Relaxed structures from a DFT study of Ti on Si's site at the Si core of the basal 30° Shockley partial in SiC (P63mc)

They can include metastable forms and reference structures, such as a clean host or a free molecule. Learned potentials proposed many of the starting structures, and made any amorphous part.

The defect in the dipole's cell (C448Si447Ti, charge -2, net moment 0.2 μB), relaxed in r2SCAN:
896
Lattice="19.1785 -20.1684 -0.681 18.2296 20.1684 0.7312 0 0 12.3107" pbc="T T T"
Si 11.867 0.267 0.042
C 24.372 -2.805 0.142
Si 20.808 -2.2 0.122
C 15.393 -0.33 0.082
C 17.272 -17.957 0.197
Si 20.836 -17.332 0.197
C 20.89 -5.353 0.232
Si 19.101 -4.729 0.222
C 19.042 -2.834 0.151
Si 15.488 -2.219 0.189
Si 26.146 -2.157 0.16
C 15.554 -15.434 0.292
C 20.89 -15.441 0.252
Si 19.115 -14.811 0.265
C 19.144 -12.913 0.296
C 24.504 -12.925 0.316
Si 15.587 -12.291 0.33
Si 20.928 -12.291 0.295
C 15.593 -10.404 0.326
C 20.932 -10.398 0.301
Si 17.369 -9.774 0.302
Si 22.714 -9.763 0.319
C 17.36 -7.879 0.281
C 22.703 -7.862 0.308
Si 15.581 -7.262 0.296
Si 20.916 -7.244 0.276
C 15.56 -5.376 0.268
C 26.259 -5.322 0.326
Si 13.78 -4.756 0.309
Si 24.458 -4.697 0.255
C 13.739 -2.863 0.272
Si 10.249 -2.317 0.334
C 13.808 -12.904 0.37
C 10.257 -10.392 0.428
C 26.288 -10.401 0.379
Si 12.037 -9.777 0.377
Si 28.071 -9.76 0.449
C 12.033 -7.893 0.355
Si 10.253 -7.287 0.416
Si 26.277 -7.216 0.375
C 10.249 -5.415 0.419
C 28.064 -7.848 0.473
Si 8.479 -4.785 0.494
Si 29.912 -4.704 0.508
C 8.487 -2.907 0.533
C 30 -2.868 0.485
C 31.688 -5.367 0.598
Si 5 -2.22 0.649
Si 8.666 0.251 0.588
C 3.224 -2.846 0.665
Si 31.744 -2.201 0.691
C 5.076 -0.327 0.746
Si 3.327 0.315 0.776
Si 35.423 0.321 0.844
C 31.882 -0.304 0.852
C 3.428 2.204 0.873
Si 7.05 2.789 0.934
Si 30.134 0.317 0.963
C 8.848 2.117 0.984
C 30.204 2.241 1.033
Si 33.739 2.842 0.97
C 7.092 4.687 0.995
Si 5.304 5.338 0.965
Si 7.113 7.864 1.04
Si 10.697 5.299 1.12
Si 32.019 5.371 1.076
C 10.691 7.214 1.123
Si 28.482 2.961 1.151
C 28.49 4.824 1.168
Si 26.712 5.416 1.243
C 26.709 7.296 1.233
Si 12.472 7.857 1.205
Si 28.49 7.901 1.175
C 12.465 9.756 1.215
Si 24.928 10.397 1.227
C 24.93 12.279 1.222
Si 12.478 12.922 1.247
C 24.993 2.254 1.315
Si 12.522 2.788 1.348
C 12.497 4.685 1.255
C 23.18 4.753 1.321
Si 16.076 5.35 1.324
Si 21.404 5.371 1.34
C 16.053 7.245 1.282
C 21.384 7.264 1.308
Si 17.828 7.876 1.303
Si 23.155 7.895 1.284
C 17.82 9.764 1.291
C 23.15 9.775 1.265
Si 14.251 10.39 1.26
Si 19.598 10.399 1.291
C 14.259 12.285 1.281
C 19.606 12.291 1.298
Si 17.83 12.916 1.307
Si 23.16 12.908 1.268
C 17.859 14.803 1.34
C 23.177 14.79 1.299
Si 16.085 15.439 1.341
Si 21.412 15.431 1.336
Si 25.072 0.351 1.432
C 14.339 2.191 1.417
C 19.703 2.216 1.424
Si 17.916 2.837 1.422
Si 23.223 2.863 1.369
C 17.864 4.726 1.355
C 16.143 17.333 1.404
Si 17.927 17.965 1.419
C 23.334 -0.297 1.518
Si 19.804 0.32 1.529
C 18.007 19.859 1.498
C 18.055 -0.321 1.569
Si 14.45 0.299 1.595
C 19.934 -17.959 1.722
Si 18.168 -17.33 1.744
C 16.389 -2.846 1.728
C 21.712 -2.822 1.685
C 26.986 -2.782 1.718
Si 18.145 -2.21 1.68
Si 23.485 -2.184 1.671
C 12.662 -0.351 1.69
C 18.218 -15.439 1.798
Si 16.448 -14.809 1.83
Si 21.794 -14.816 1.8
C 21.822 -12.915 1.832
Si 18.254 -12.292 1.839
C 18.26 -10.402 1.84
Si 20.039 -9.768 1.836
C 14.694 -7.881 1.845
C 20.028 -7.872 1.818
Si 18.246 -7.253 1.812
C 18.221 -5.365 1.774
C 23.573 -5.334 1.806
Si 16.439 -4.74 1.788
Si 21.776 -4.717 1.765
Si 12.827 -2.233 1.804
C 16.474 -12.913 1.86
Si 12.926 -12.278 1.918
Si 23.608 -12.293 1.852
C 12.928 -10.398 1.908
C 23.609 -10.396 1.865
Si 14.703 -9.774 1.868
Si 25.392 -9.757 1.908
C 25.383 -7.849 1.91
Si 12.913 -7.268 1.882
Si 23.595 -7.228 1.851
C 12.893 -5.38 1.864
Si 11.113 -4.758 1.941
Si 27.14 -4.644 1.871
C 11.066 -2.832 1.948
Si 9.365 -9.777 1.975
C 9.363 -7.9 1.961
Si 7.59 -7.277 2.021
Si 28.962 -7.193 2.031
C 7.599 -5.402 2.043
C 28.969 -5.269 2.042
Si 5.84 -4.75 2.104
Si 7.665 -2.257 2.115
Si 32.586 -4.72 2.162
C 5.878 -2.857 2.162
C 32.645 -2.826 2.236
Ti 28.983 -2.298 2.207
Si 2.351 -2.207 2.216
C 7.828 -0.367 2.192
Si 34.437 -2.201 2.27
C 2.424 -0.314 2.292
Si 0.67 0.321 2.318
Si 6.026 0.291 2.274
C 34.528 -0.306 2.373
Si 32.763 0.326 2.416
Si 27.651 0.544 2.376
C 6.127 2.176 2.441
Si 4.345 2.821 2.428
C 29.292 -0.226 2.528
C 32.847 2.219 2.505
C 4.397 4.715 2.488
Si 9.78 2.73 2.614
Si 31.092 2.858 2.576
C 9.792 4.649 2.624
C 31.127 4.752 2.621
Si 8 5.312 2.558
C 8.01 7.225 2.585
C 27.61 2.377 2.714
Si 29.372 5.414 2.699
C 29.378 7.295 2.707
Si 9.793 7.854 2.652
C 9.787 9.759 2.676
Si 11.567 10.401 2.743
Si 25.85 2.918 2.826
C 25.824 4.794 2.8
Si 13.394 5.331 2.796
Si 24.054 5.396 2.844
C 13.376 7.232 2.759
C 18.721 7.254 2.848
C 24.042 7.282 2.821
Si 15.155 7.866 2.809
Si 20.494 7.884 2.845
Si 25.819 7.901 2.778
C 15.146 9.757 2.805
C 20.487 9.769 2.829
C 25.816 9.776 2.759
Si 16.927 10.395 2.828
Si 22.263 10.402 2.809
C 11.566 12.309 2.771
C 16.936 12.289 2.842
C 22.27 12.289 2.81
Si 15.156 12.917 2.83
Si 20.497 12.915 2.838
C 11.607 2.137 2.89
C 22.353 2.23 2.927
Si 15.237 2.825 2.945
Si 20.576 2.847 2.949
C 15.19 4.714 2.864
C 20.526 4.736 2.891
Si 18.745 5.36 2.887
C 15.187 14.806 2.864
C 20.521 14.8 2.87
Si 18.753 15.436 2.888
C 18.802 17.329 2.947
C 26.038 -0.243 2.983
Si 22.444 0.334 3.04
C 17.035 2.206 2.97
C 15.401 -0.334 3.127
C 20.694 -0.311 3.087
Si 17.147 0.311 3.083
C 19.042 -2.834 3.234
Si 20.807 -2.199 3.206
Si 26.202 -2.12 3.23
C 17.273 -17.956 3.275
Si 20.837 -17.333 3.272
C 20.89 -15.441 3.329
Si 19.115 -14.812 3.342
C 15.561 -5.377 3.342
C 20.89 -5.353 3.313
Si 19.101 -4.729 3.302
Si 24.47 -4.686 3.344
C 13.74 -2.868 3.329
C 24.41 -2.786 3.258
Si 15.489 -2.222 3.254
Si 11.789 0.256 3.29
C 15.555 -15.433 3.37
C 13.809 -12.903 3.447
C 19.144 -12.913 3.373
C 24.502 -12.922 3.393
Si 15.588 -12.291 3.406
Si 20.928 -12.291 3.372
C 15.593 -10.404 3.401
C 20.932 -10.398 3.378
Si 17.369 -9.774 3.379
Si 22.714 -9.763 3.397
C 12.033 -7.894 3.432
C 17.36 -7.88 3.357
C 22.702 -7.862 3.387
Si 15.582 -7.262 3.373
Si 20.916 -7.244 3.356
C 26.27 -5.304 3.421
Si 13.782 -4.759 3.381
C 10.257 -10.39 3.506
C 26.289 -10.4 3.457
Si 12.037 -9.777 3.453
Si 28.071 -9.759 3.522
C 28.065 -7.846 3.547
Si 10.253 -7.288 3.484
Si 26.28 -7.206 3.459
C 10.248 -5.417 3.49
Si 8.476 -4.791 3.582
Si 29.92 -4.674 3.649
C 8.475 -2.918 3.643
Si 10.228 -2.315 3.595
C 31.689 -5.357 3.678
C 3.224 -2.845 3.737
Si 5.001 -2.219 3.717
Si 31.795 -2.182 3.815
C 5.085 -0.326 3.789
Si 3.33 0.315 3.833
Si 8.593 0.266 3.837
C 30.075 -2.833 3.854
Si 35.427 0.323 3.922
C 3.43 2.203 3.947
C 31.88 -0.284 3.958
Si 30.114 0.373 4.034
Si 7.035 2.805 4.019
Si 33.741 2.844 4.047
Si 5.3 5.343 4.043
C 8.813 2.141 4.081
C 30.215 2.261 4.135
C 7.084 4.698 4.074
Si 7.113 7.864 4.118
C 10.217 -0.506 4.156
Si 28.478 2.927 4.235
Si 10.698 5.3 4.194
Si 32.021 5.372 4.154
C 10.692 7.215 4.199
C 12.503 4.69 4.326
C 28.486 4.806 4.25
Si 26.714 5.413 4.32
C 26.71 7.295 4.311
Si 12.473 7.857 4.281
Si 28.489 7.903 4.253
C 12.466 9.757 4.291
C 23.151 9.776 4.343
Si 14.25 10.392 4.337
Si 24.928 10.399 4.304
C 24.931 12.281 4.299
Si 12.477 12.928 4.325
Si 23.16 12.909 4.344
C 24.994 2.263 4.391
Si 12.535 2.798 4.419
Si 23.224 2.864 4.445
C 17.863 4.725 4.434
C 23.18 4.754 4.398
Si 16.075 5.348 4.403
Si 21.405 5.372 4.418
C 16.052 7.245 4.36
C 21.384 7.264 4.386
Si 17.828 7.876 4.381
Si 23.155 7.895 4.361
C 17.82 9.764 4.369
Si 19.598 10.399 4.369
C 14.258 12.289 4.359
C 19.607 12.291 4.377
Si 17.83 12.916 4.386
C 17.859 14.803 4.419
C 23.177 14.791 4.372
Si 16.087 15.44 4.419
Si 21.412 15.432 4.411
Si 25.111 0.368 4.492
C 14.355 2.192 4.489
C 19.7 2.216 4.503
Si 17.913 2.835 4.501
C 16.145 17.334 4.484
Si 17.929 17.965 4.497
C 18.037 -0.32 4.65
C 23.355 -0.286 4.583
Si 19.794 0.32 4.609
C 18.01 19.859 4.577
C 12.845 -0.367 4.746
Si 14.534 0.298 4.657
C 19.937 -17.959 4.8
Si 18.169 -17.33 4.822
Si 21.779 -4.715 4.844
C 16.378 -2.843 4.807
C 21.719 -2.819 4.765
Si 18.138 -2.209 4.759
Si 23.491 -2.172 4.754
C 18.218 -15.439 4.876
Si 16.448 -14.808 4.909
Si 21.791 -14.812 4.878
C 16.473 -12.912 4.939
C 21.82 -12.913 4.91
Si 18.254 -12.292 4.917
Si 23.608 -12.293 4.93
C 18.259 -10.402 4.917
C 23.61 -10.395 4.943
Si 14.708 -9.779 4.945
Si 20.038 -9.769 4.914
C 14.704 -7.894 4.922
C 20.027 -7.872 4.896
Si 18.244 -7.253 4.89
Si 23.595 -7.229 4.928
C 12.927 -5.42 4.941
C 18.218 -5.364 4.853
C 23.575 -5.335 4.883
Si 16.433 -4.738 4.867
C 27.218 -2.725 4.856
Si 12.872 -2.261 4.878
Si 12.927 -12.277 4.996
C 12.929 -10.397 4.986
Si 25.394 -9.757 4.986
C 9.365 -7.892 5.039
C 25.385 -7.847 4.989
Si 12.93 -7.288 4.959
Si 11.153 -4.838 5.015
Si 27.196 -4.651 4.955
C 11.166 -3.009 5.017
Si 9.367 -9.773 5.054
Si 7.589 -7.279 5.1
Si 28.965 -7.218 5.107
C 7.591 -5.406 5.123
C 28.975 -5.323 5.127
Si 5.83 -4.756 5.182
Si 32.595 -4.714 5.241
C 5.846 -2.87 5.241
Si 7.602 -2.249 5.196
Si 29.067 -2.14 5.244
C 32.689 -2.824 5.337
Si 2.359 -2.207 5.293
C 7.616 -0.357 5.292
Si 34.46 -2.198 5.362
C 2.442 -0.313 5.369
Si 0.678 0.32 5.396
Si 5.929 0.306 5.365
C 29.178 -0.255 5.548
C 34.542 -0.303 5.453
Si 32.785 0.335 5.486
C 6.103 2.19 5.521
Si 4.334 2.833 5.508
C 32.855 2.226 5.587
C 4.39 4.722 5.566
Si 8.003 5.312 5.635
Si 9.798 2.744 5.682
Si 31.103 2.871 5.656
C 9.798 4.655 5.7
C 31.131 4.76 5.703
C 8.01 7.224 5.662
Si 9.793 7.853 5.729
C 27.592 2.373 5.786
Si 29.374 5.419 5.769
C 13.375 7.231 5.837
C 29.379 7.297 5.782
C 9.788 9.759 5.752
C 25.817 9.778 5.836
Si 11.57 10.398 5.821
C 11.571 12.302 5.848
C 10.244 -0.515 5.895
C 11.638 2.155 5.949
Si 25.839 2.925 5.9
C 15.188 4.713 5.945
C 25.822 4.797 5.879
Si 13.392 5.328 5.877
Si 24.052 5.398 5.922
C 18.722 7.255 5.926
C 24.042 7.284 5.898
Si 15.154 7.866 5.887
Si 20.495 7.884 5.923
Si 25.819 7.902 5.855
C 15.145 9.758 5.883
C 20.488 9.77 5.906
Si 16.927 10.395 5.905
Si 22.264 10.402 5.886
C 16.936 12.289 5.919
C 22.271 12.291 5.888
Si 15.156 12.917 5.908
Si 20.498 12.916 5.916
C 15.19 14.805 5.943
C 20.523 14.801 5.947
C 25.95 -0.283 6.038
C 22.356 2.231 6.005
Si 15.233 2.824 6.025
Si 20.577 2.847 6.026
C 20.527 4.736 5.968
Si 18.746 5.36 5.964
Si 18.755 15.437 5.967
C 18.806 17.331 6.026
Si 22.454 0.336 6.108
Si 27.597 0.552 6.148
C 17.032 2.207 6.052
C 15.391 -0.33 6.237
C 20.701 -0.31 6.16
Si 11.867 0.267 6.197
Si 17.142 0.312 6.181
C 19.043 -2.834 6.309
C 24.432 -2.798 6.322
Si 15.487 -2.219 6.344
Si 20.809 -2.199 6.282
Si 26.219 -2.136 6.322
C 17.275 -17.955 6.355
Si 20.836 -17.332 6.352
C 15.555 -15.432 6.45
C 20.89 -15.441 6.407
Si 19.115 -14.811 6.42
Si 20.928 -12.291 6.45
C 17.36 -7.88 6.436
Si 20.916 -7.245 6.432
C 15.559 -5.376 6.423
C 20.89 -5.354 6.389
Si 19.101 -4.729 6.379
Si 24.473 -4.694 6.418
C 13.739 -2.863 6.428
C 13.808 -12.902 6.527
C 19.144 -12.913 6.451
C 24.504 -12.926 6.471
Si 15.588 -12.29 6.486
C 15.593 -10.404 6.482
C 20.932 -10.398 6.456
C 26.288 -10.403 6.534
Si 12.037 -9.777 6.532
Si 17.369 -9.774 6.457
Si 22.713 -9.762 6.474
C 12.033 -7.893 6.51
C 22.702 -7.862 6.464
Si 15.581 -7.262 6.451
Si 26.284 -7.206 6.536
C 26.281 -5.295 6.494
Si 13.78 -4.757 6.464
Si 10.248 -2.317 6.489
C 10.258 -10.392 6.584
Si 28.07 -9.764 6.601
C 28.065 -7.855 6.626
Si 10.253 -7.287 6.572
C 10.249 -5.415 6.575
Si 8.479 -4.785 6.649
Si 29.897 -4.689 6.698
C 8.487 -2.907 6.688
Si 8.666 0.251 6.744
C 31.678 -5.346 6.752
C 3.225 -2.845 6.821
C 29.951 -2.796 6.792
Si 5 -2.22 6.804
Si 31.768 -2.19 6.86
C 5.077 -0.327 6.901
Si 3.327 0.315 6.931
C 31.889 -0.294 7.009
Si 35.428 0.324 7.002
C 3.428 2.204 7.028
Si 30.15 0.347 7.087
C 8.849 2.117 7.139
Si 7.05 2.789 7.089
Si 33.743 2.845 7.128
Si 5.304 5.338 7.12
C 30.207 2.247 7.195
C 7.092 4.687 7.15
Si 32.021 5.374 7.235
Si 7.113 7.862 7.195
Si 28.483 2.969 7.305
C 28.491 4.827 7.324
Si 10.697 5.299 7.275
C 10.691 7.214 7.278
Si 28.49 7.901 7.331
C 12.497 4.686 7.41
Si 26.712 5.417 7.398
C 16.053 7.246 7.437
C 26.709 7.296 7.389
Si 12.472 7.856 7.359
Si 23.155 7.895 7.439
C 12.466 9.755 7.369
C 17.82 9.764 7.447
C 23.151 9.775 7.421
Si 14.249 10.393 7.415
Si 19.598 10.399 7.447
Si 24.928 10.398 7.383
C 14.255 12.292 7.436
C 24.93 12.279 7.377
Si 12.473 12.93 7.401
Si 23.16 12.908 7.424
C 24.996 2.252 7.47
Si 12.522 2.788 7.504
Si 23.223 2.863 7.524
C 17.864 4.726 7.511
C 23.181 4.753 7.476
Si 16.076 5.35 7.48
Si 21.405 5.371 7.496
C 21.384 7.264 7.464
Si 17.828 7.876 7.458
C 19.607 12.291 7.454
Si 17.83 12.916 7.463
C 17.86 14.803 7.497
C 23.177 14.79 7.455
Si 16.089 15.44 7.498
Si 21.413 15.431 7.492
Si 25.075 0.349 7.586
C 14.339 2.191 7.572
C 19.702 2.217 7.579
Si 17.915 2.837 7.577
C 16.155 17.333 7.57
Si 17.935 17.966 7.58
C 18.053 -0.321 7.724
C 23.339 -0.297 7.673
Si 19.802 0.321 7.684
C 18.011 19.86 7.656
C 21.724 -2.822 7.839
Si 18.142 -2.21 7.835
Si 23.5 -2.183 7.829
C 12.661 -0.351 7.845
Si 14.449 0.299 7.751
C 19.935 -17.958 7.879
Si 18.17 -17.329 7.901
C 18.22 -5.366 7.929
Si 16.438 -4.74 7.943
Si 21.779 -4.718 7.919
C 16.387 -2.847 7.882
C 18.219 -15.438 7.955
Si 16.449 -14.808 7.987
Si 21.794 -14.816 7.955
C 16.474 -12.913 8.016
C 21.821 -12.916 7.987
Si 18.254 -12.292 7.995
Si 23.608 -12.294 8.007
C 18.26 -10.402 7.995
C 23.61 -10.397 8.02
Si 14.703 -9.773 8.023
Si 20.038 -9.769 7.991
C 14.693 -7.881 8
C 20.027 -7.873 7.973
Si 12.913 -7.268 8.037
Si 18.245 -7.254 7.967
Si 23.595 -7.23 8.006
C 12.893 -5.38 8.02
C 23.576 -5.335 7.959
Si 27.19 -4.652 8.043
C 27.204 -2.719 7.95
Si 12.826 -2.233 7.959
Si 12.926 -12.278 8.075
C 12.928 -10.398 8.064
Si 9.365 -9.777 8.131
Si 25.393 -9.759 8.062
C 9.363 -7.9 8.116
C 25.385 -7.848 8.063
Si 11.113 -4.758 8.097
C 11.066 -2.832 8.103
Si 7.59 -7.277 8.176
Si 28.963 -7.22 8.183
C 7.599 -5.402 8.199
C 28.974 -5.319 8.199
Si 5.84 -4.75 8.259
Si 32.584 -4.718 8.319
C 5.878 -2.857 8.317
Si 7.665 -2.257 8.27
Si 29.055 -2.155 8.306
C 7.827 -0.367 8.347
C 32.644 -2.824 8.397
Si 2.355 -2.207 8.372
Si 34.441 -2.2 8.431
C 2.425 -0.313 8.449
Si 6.026 0.291 8.429
C 34.527 -0.305 8.53
Si 0.672 0.322 8.475
Si 27.634 0.548 8.509
C 29.273 -0.288 8.628
Si 32.765 0.328 8.573
C 6.127 2.176 8.596
Si 4.345 2.821 8.584
C 4.397 4.714 8.643
C 32.848 2.22 8.663
Si 31.094 2.858 8.736
Si 8 5.311 8.713
C 8.01 7.223 8.739
Si 9.78 2.73 8.769
C 9.792 4.648 8.779
C 31.127 4.751 8.779
Si 9.793 7.852 8.806
C 9.788 9.756 8.83
C 27.617 2.369 8.867
Si 29.372 5.413 8.857
C 13.376 7.232 8.914
C 29.378 7.294 8.863
Si 25.82 7.9 8.934
C 25.816 9.776 8.914
Si 11.569 10.397 8.898
C 11.57 12.302 8.925
C 11.607 2.137 9.045
Si 25.851 2.915 8.981
C 15.19 4.714 9.019
C 20.526 4.736 9.046
C 25.827 4.79 8.955
Si 13.394 5.331 8.951
Si 18.745 5.36 9.042
Si 24.055 5.395 9
C 18.721 7.255 9.004
C 24.044 7.281 8.976
Si 15.154 7.867 8.964
Si 20.494 7.883 9
C 15.145 9.759 8.96
C 20.487 9.769 8.984
Si 16.926 10.395 8.983
Si 22.264 10.401 8.964
C 16.934 12.291 8.997
C 22.27 12.289 8.965
Si 15.154 12.918 8.986
Si 20.498 12.915 8.994
C 15.183 14.808 9.02
C 20.522 14.8 9.025
Si 18.755 15.437 9.045
C 26.047 -0.249 9.14
C 17.035 2.206 9.125
C 22.352 2.23 9.081
Si 15.237 2.825 9.1
Si 20.575 2.847 9.103
C 18.808 17.329 9.106
C 20.692 -0.311 9.239
Si 17.146 0.311 9.238
Si 22.442 0.334 9.193
C 15.4 -0.334 9.282
C 17.273 -17.956 9.431
Si 20.838 -17.333 9.428
C 19.039 -2.834 9.385
C 24.436 -2.789 9.399
Si 15.487 -2.222 9.409
Si 20.803 -2.2 9.355
Si 26.233 -2.123 9.419
Si 11.79 0.256 9.446
C 15.555 -15.434 9.526
C 20.891 -15.441 9.485
Si 19.116 -14.812 9.498
C 19.144 -12.914 9.529
C 24.502 -12.923 9.549
Si 20.928 -12.292 9.527
C 20.931 -10.399 9.533
Si 17.369 -9.774 9.534
C 17.36 -7.88 9.512
C 22.701 -7.865 9.54
Si 15.582 -7.262 9.529
Si 20.915 -7.246 9.509
C 15.56 -5.377 9.498
C 20.888 -5.355 9.465
Si 13.781 -4.758 9.536
Si 19.099 -4.729 9.455
Si 24.474 -4.691 9.495
C 13.74 -2.868 9.484
C 13.809 -12.903 9.603
Si 15.588 -12.291 9.562
C 15.593 -10.404 9.556
C 26.287 -10.405 9.611
Si 12.037 -9.777 9.609
Si 22.713 -9.765 9.551
C 12.033 -7.893 9.588
Si 10.253 -7.288 9.64
Si 26.281 -7.212 9.612
C 10.248 -5.417 9.645
C 26.275 -5.303 9.57
C 10.257 -10.391 9.662
Si 28.069 -9.767 9.678
C 28.063 -7.86 9.7
Si 8.476 -4.791 9.738
Si 10.228 -2.315 9.75
C 31.674 -5.349 9.832
Si 29.889 -4.696 9.775
C 8.475 -2.918 9.799
C 29.93 -2.804 9.836
C 3.226 -2.845 9.893
Si 5.002 -2.219 9.874
Si 31.748 -2.191 9.943
C 5.085 -0.326 9.945
Si 3.331 0.315 9.989
Si 8.593 0.265 9.992
C 31.86 -0.296 10.102
Si 35.426 0.322 10.079
C 3.431 2.203 10.103
Si 30.099 0.346 10.186
C 8.813 2.14 10.236
Si 7.035 2.805 10.175
Si 33.741 2.843 10.205
C 7.084 4.697 10.229
Si 5.3 5.342 10.198
C 10.218 -0.506 10.311
C 30.204 2.238 10.277
Si 10.698 5.3 10.35
Si 32.021 5.371 10.311
Si 7.112 7.861 10.272
Si 28.474 2.919 10.395
C 28.486 4.799 10.406
C 10.692 7.214 10.355
Si 12.473 7.855 10.437
Si 28.489 7.903 10.409
C 12.466 9.754 10.446
C 24.994 2.262 10.544
C 12.503 4.69 10.482
Si 26.714 5.41 10.477
C 16.052 7.245 10.515
C 21.384 7.264 10.541
C 26.71 7.293 10.466
Si 17.828 7.876 10.536
Si 23.155 7.895 10.517
C 17.819 9.764 10.524
C 23.151 9.775 10.498
Si 14.249 10.392 10.493
Si 19.598 10.399 10.524
Si 24.928 10.398 10.46
C 14.255 12.291 10.514
C 19.606 12.291 10.532
C 24.931 12.28 10.454
Si 12.471 12.928 10.481
Si 17.83 12.916 10.541
Si 23.16 12.909 10.499
C 23.177 14.791 10.528
Si 25.109 0.368 10.649
C 14.355 2.192 10.644
Si 12.535 2.798 10.575
Si 23.223 2.864 10.599
C 17.863 4.725 10.589
C 23.18 4.753 10.553
Si 16.075 5.348 10.558
Si 21.405 5.372 10.573
C 17.859 14.803 10.573
Si 16.086 15.44 10.574
Si 21.413 15.432 10.567
C 16.147 17.333 10.638
C 23.352 -0.289 10.731
C 19.7 2.215 10.657
Si 17.913 2.835 10.656
Si 17.931 17.965 10.653
C 18.009 19.859 10.733
C 18.037 -0.32 10.804
Si 14.534 0.298 10.813
Si 19.794 0.319 10.763
C 21.709 -2.822 10.906
Si 18.137 -2.209 10.912
Si 23.479 -2.178 10.893
C 12.846 -0.367 10.902
C 19.937 -17.96 10.955
Si 18.169 -17.331 10.978
C 18.218 -15.439 11.032
Si 21.791 -14.813 11.034
Si 18.244 -7.253 11.045
C 18.218 -5.364 11.007
C 23.57 -5.341 11.029
Si 16.433 -4.738 11.022
Si 21.776 -4.717 10.993
C 16.378 -2.843 10.961
C 27.179 -2.737 11.028
Si 12.872 -2.261 11.033
Si 16.448 -14.809 11.064
C 16.473 -12.912 11.094
C 21.82 -12.914 11.065
Si 18.254 -12.292 11.072
Si 23.607 -12.295 11.085
C 12.929 -10.397 11.141
C 18.259 -10.402 11.073
C 23.608 -10.398 11.098
Si 14.708 -9.779 11.101
Si 20.038 -9.769 11.069
Si 25.392 -9.761 11.139
C 14.704 -7.894 11.078
C 20.027 -7.872 11.051
C 25.382 -7.855 11.138
Si 12.93 -7.288 11.115
Si 23.594 -7.233 11.08
C 12.926 -5.419 11.097
Si 27.18 -4.661 11.121
Si 12.926 -12.278 11.151
Si 9.367 -9.773 11.209
C 9.365 -7.892 11.195
Si 11.153 -4.838 11.171
C 11.166 -3.009 11.172
Si 7.589 -7.279 11.255
Si 28.96 -7.226 11.257
C 7.591 -5.406 11.279
C 28.964 -5.337 11.267
Si 5.83 -4.756 11.337
Si 32.588 -4.721 11.396
C 5.846 -2.87 11.397
Si 2.359 -2.207 11.449
Si 7.603 -2.249 11.352
Si 29.026 -2.161 11.38
C 7.616 -0.358 11.447
C 32.661 -2.83 11.462
Si 34.443 -2.201 11.502
C 2.442 -0.313 11.525
Si 5.929 0.306 11.521
C 34.531 -0.306 11.603
Si 0.678 0.32 11.551
Si 32.77 0.326 11.643
C 29.161 -0.274 11.696
C 6.103 2.19 11.677
C 32.849 2.219 11.738
Si 4.334 2.833 11.663
C 4.391 4.722 11.722
Si 9.798 2.744 11.837
Si 31.095 2.858 11.81
Si 8.002 5.312 11.79
C 8.01 7.224 11.818
C 27.588 2.362 11.942
C 9.798 4.655 11.856
C 31.129 4.752 11.853
Si 29.374 5.415 11.925
C 29.379 7.295 11.937
Si 9.793 7.853 11.885
C 9.787 9.758 11.909
C 25.821 4.795 12.034
Si 13.392 5.328 12.033
C 13.374 7.23 11.993
Si 15.154 7.866 12.042
Si 25.82 7.901 12.01
C 15.145 9.757 12.037
C 25.817 9.778 11.991
Si 11.569 10.396 11.976
Si 22.264 10.402 12.042
C 11.569 12.299 12.003
C 22.271 12.291 12.043
C 10.244 -0.515 12.051
C 11.638 2.155 12.105
Si 25.838 2.922 12.057
C 15.189 4.713 12.1
C 20.527 4.735 12.123
Si 18.746 5.36 12.119
Si 24.052 5.397 12.077
C 18.722 7.254 12.081
C 24.042 7.283 12.054
Si 20.495 7.884 12.078
C 20.488 9.769 12.062
Si 16.926 10.394 12.06
C 16.935 12.289 12.074
Si 15.155 12.916 12.064
Si 20.498 12.916 12.071
C 15.187 14.804 12.096
C 20.523 14.801 12.102
Si 18.754 15.437 12.122
C 25.934 -0.286 12.194
C 17.033 2.206 12.207
C 22.356 2.23 12.159
Si 15.234 2.824 12.181
Si 20.577 2.846 12.181
C 18.806 17.33 12.181
C 20.701 -0.311 12.313
Si 17.143 0.311 12.336
Si 22.454 0.333 12.262
Si 27.59 0.536 12.318
